Relaxed structures: P6/mmm TaB2(10-11) on P63/mmc Co(0001)

4 cells of TaB2(10-11) on 10 of Co(0001), with [01-1-1] along [5-4-10]; the film is strained by +3.9% and −3.3% in the plane and +0.1% along its normal. The learned potential PET-MAD placed the film on the substrate, for up to three pairs of terminations. DFT then relaxed up to 6 Å on each side of the interface, with the rest of the substrate held and the rest of the film rigid, and the same atoms of each slab alone.

The interface (48 B, 60 Co and 24 Ta atoms), relaxed in r2SCAN+rVV10:
132
Lattice="-1.2331 6.4075 0 -7.3988 -4.2717 0 0 0 35.84" pbc="T T F"
Co -7.399 -2.848 6.549
Co -4.932 -2.848 6.549
Co -6.166 -0.712 6.549
Co -3.699 -0.712 6.549
Co -1.233 -0.712 6.549
Co -7.399 1.424 6.549
Co -4.933 1.424 6.549
Co -2.466 1.424 6.549
Co -3.699 3.56 6.549
Co -1.233 3.56 6.549
Co -6.166 -3.56 8.55
Co -7.399 -1.424 8.55
Co -4.933 -1.424 8.55
Co -2.466 -1.424 8.55
Co -6.166 0.712 8.55
Co -3.699 0.712 8.55
Co -1.233 0.712 8.55
Co -4.933 2.848 8.55
Co -2.466 2.848 8.55
Co -1.233 4.984 8.55
Co -7.399 -2.848 10.552
Co -4.932 -2.848 10.552
Co -6.166 -0.712 10.552
Co -3.699 -0.712 10.552
Co -1.233 -0.712 10.552
Co -7.399 1.424 10.552
Co -4.933 1.424 10.552
Co -2.466 1.424 10.552
Co -3.699 3.56 10.552
Co -1.233 3.56 10.552
Co -6.165 -3.547 12.509
Co -7.407 -1.424 12.487
Co -4.927 -1.428 12.524
Co -2.471 -1.423 12.538
Co -6.173 0.715 12.495
Co -3.716 0.702 12.535
Co -1.247 0.71 12.514
Co -4.94 2.85 12.525
Co -2.497 2.849 12.527
Co -1.254 4.999 12.512
Co -7.424 -2.855 14.525
Co -6.163 -0.707 14.505
Co -7.419 1.425 14.499
Co -2.468 1.452 14.541
Co -1.242 3.572 14.451
Co -4.961 -2.844 14.606
Co -3.709 -0.693 14.631
Co -1.292 -0.697 14.64
Co -4.95 1.459 14.564
Co -3.768 3.602 14.658
Co -7.405 -1.424 16.385
Co -6.199 0.696 16.423
Co -2.439 2.944 16.429
Co -1.242 4.935 16.432
Co -5.006 -1.402 16.526
Co -3.689 0.845 16.485
Co -7.503 2.763 16.472
Co -1.251 0.78 16.599
Co -5.048 2.833 16.721
Co -2.557 -1.336 16.907
B -2.592 0.545 18.241
B -6.89 1.693 18.213
B -1.079 3.277 18.195
B -4.099 -2.07 18.259
Ta -6.455 -2.312 18.723
Ta -4.907 0.346 18.736
B -7.224 0.043 18.849
Ta -3.355 2.997 18.78
Ta -1.818 5.689 18.772
B -1.362 1.612 18.898
B -2.884 -1.06 19.009
B -5.663 2.706 18.954
B -6.275 -0.592 20.36
B -0.41 1 20.379
B -4.719 2.067 20.393
B -3.174 4.731 20.418
Ta -4.261 -1.984 20.727
Ta -2.708 0.675 20.724
Ta -7.024 1.742 20.722
Ta -1.165 3.344 20.719
B -6.578 -2.247 21.082
B -5.037 0.415 21.088
B -3.491 3.085 21.112
B -1.943 5.756 21.108
B -5.631 -2.895 22.451
B -4.088 -0.221 22.457
B -2.54 2.449 22.46
B -0.999 5.113 22.458
Ta -6.405 -0.498 22.823
Ta -0.55 1.112 22.828
Ta -4.866 2.173 22.829
Ta -3.325 4.851 22.84
B -4.393 -1.868 23.157
B -2.852 0.802 23.157
B -7.168 1.87 23.157
B -1.31 3.471 23.157
B -7.773 -1.434 24.537
B -1.916 0.167 24.537
B -6.232 1.235 24.537
B -4.69 3.905 24.537
Ta -5.775 -2.799 24.883
Ta -4.234 -0.129 24.883
Ta -2.692 2.541 24.883
Ta -1.151 5.211 24.883
B -6.545 -0.418 25.234
B -0.688 1.184 25.234
B -5.004 2.252 25.234
B -3.462 4.922 25.234
B -7.134 -3.755 26.611
B -5.592 -1.085 26.611
B -4.051 1.585 26.611
B -2.51 4.254 26.611
Ta -7.906 -1.378 26.942
Ta -2.049 0.224 26.942
Ta -6.365 1.292 26.942
Ta -4.823 3.962 26.942
B -5.88 -2.75 27.299
B -4.339 -0.08 27.299
B -2.798 2.589 27.299
B -1.256 5.259 27.299
Ta -7.262 -3.696 28.929
Ta -5.721 -1.027 28.929
Ta -4.18 1.643 28.929
Ta -2.638 4.313 28.929
B -3.415 -0.71 28.983
B -7.731 0.358 28.983
B -1.873 1.96 28.983
B -6.189 3.028 28.983
B -2.11 0.282 29.342
B -6.426 1.349 29.342
B -0.569 2.951 29.342
B -4.884 4.019 29.342

The strained slab of P6/mmm TaB2(10-11) alone (48 B and 24 Ta atoms), relaxed in r2SCAN+rVV10:
72
Lattice="-1.2331 6.4075 0 -7.3988 -4.2717 0 0 0 24" pbc="T T F"
B -4.261 -2.028 6.483
B -2.721 0.641 6.483
B -7.035 1.709 6.482
B -1.178 3.311 6.482
B -2.973 -1.019 6.768
B -7.289 0.05 6.769
B -1.432 1.65 6.75
B -5.747 2.72 6.754
Ta -6.533 -2.299 6.914
Ta -4.991 0.372 6.915
Ta -3.449 3.04 6.915
Ta -1.908 5.712 6.915
B -6.348 -0.589 8.546
B -0.491 1.013 8.546
B -4.807 2.081 8.546
B -3.265 4.751 8.545
Ta -4.328 -1.966 8.906
Ta -2.786 0.703 8.906
Ta -7.102 1.771 8.906
Ta -1.245 3.373 8.906
B -6.632 -2.255 9.223
B -5.092 0.416 9.224
B -3.549 3.085 9.223
B -2.008 5.755 9.224
B -5.669 -2.898 10.607
B -4.127 -0.228 10.607
B -2.586 2.442 10.607
B -1.045 5.111 10.607
Ta -6.434 -0.526 10.975
Ta -0.576 1.076 10.975
Ta -4.892 2.144 10.975
Ta -3.351 4.813 10.975
B -4.433 -1.877 11.312
B -2.892 0.792 11.312
B -7.208 1.86 11.312
B -1.35 3.462 11.312
B -7.813 -1.444 12.692
B -1.956 0.158 12.692
B -6.272 1.226 12.692
B -4.73 3.896 12.692
Ta -5.816 -2.808 13.038
Ta -4.274 -0.138 13.038
Ta -2.733 2.532 13.038
Ta -1.191 5.201 13.038
B -6.585 -0.427 13.389
B -0.728 1.175 13.389
B -5.044 2.243 13.389
B -3.503 4.912 13.389
B -7.174 -3.764 14.767
B -5.633 -1.094 14.767
B -4.091 1.575 14.767
B -2.55 4.245 14.767
Ta -7.946 -1.387 15.097
Ta -2.089 0.215 15.097
Ta -6.405 1.283 15.097
Ta -4.863 3.953 15.097
B -5.921 -2.759 15.454
B -4.379 -0.09 15.454
B -2.838 2.58 15.454
B -1.296 5.25 15.454
Ta -7.303 -3.706 17.085
Ta -5.761 -1.036 17.085
B -3.455 -0.719 17.138
B -7.771 0.349 17.138
Ta -4.22 1.634 17.085
B -1.914 1.951 17.138
B -6.23 3.018 17.138
Ta -2.678 4.304 17.085
B -2.15 0.272 17.497
B -6.466 1.34 17.497
B -0.609 2.942 17.497
B -4.925 4.01 17.497
